Relaxed surfaces of Sr2InO3Cl (P4/nmm)

Miller indices refer to the conventional cell with roughly a = 4.2 Å, c = 14.5 Å. A slab's termination, or an adsorbate's site, needn't be the most stable one. Unless it was free, the lattice is the bulk crystal's, which may come from another functional.

A (001) slab (2 Cl, 2 In, 6 O and 4 Sr atoms), relaxed in r2SCAN+rVV10:
14
Lattice="4.1153 0 0 0 4.1153 0 0 0 27.5809" pbc="T T F"
Cl 3.086 3.086 7.67
Sr 1.029 1.029 8.808
O 3.086 1.029 10.347
O 1.029 3.086 10.347
In 3.086 3.086 10.713
Sr 1.029 1.029 12.446
O 3.086 3.086 12.793
O 1.029 1.029 14.787
Sr 3.086 3.086 15.135
In 1.029 1.029 16.868
O 3.086 1.029 17.234
O 1.029 3.086 17.234
Sr 3.086 3.086 18.773
Cl 1.029 1.029 19.911

A (001) slab (4 Cl, 4 In, 12 O and 8 Sr atoms), relaxed in r2SCAN+rVV10 with the first 16 atoms held:
28
Lattice="4.1153 0 0 0 4.1153 0 0 0 41.8043" pbc="T T F"
O 3.086 3.086 12.798
O 1.029 1.029 14.783
Sr 3.086 3.086 15.141
In 1.029 1.029 16.859
O 3.086 1.029 17.237
O 1.029 3.086 17.237
Sr 3.086 3.086 18.79
Cl 1.029 1.029 19.881
Cl 3.086 3.086 21.923
Sr 1.029 1.029 23.014
O 3.086 1.029 24.567
O 1.029 3.086 24.567
In 3.086 3.086 24.945
Sr 1.029 1.029 26.663
O 3.086 3.086 27.022
O 1.029 1.029 29.006
Cl 3.086 3.086 7.669
Sr 1.029 1.029 8.808
O 3.086 1.029 10.348
O 1.029 3.086 10.348
In 3.086 3.086 10.718
Sr 1.029 1.029 12.444
Sr 3.086 3.086 29.361
In 1.029 1.029 31.087
O 3.086 1.029 31.456
O 1.029 3.086 31.456
Sr 3.086 3.086 32.997
Cl 1.029 1.029 34.135
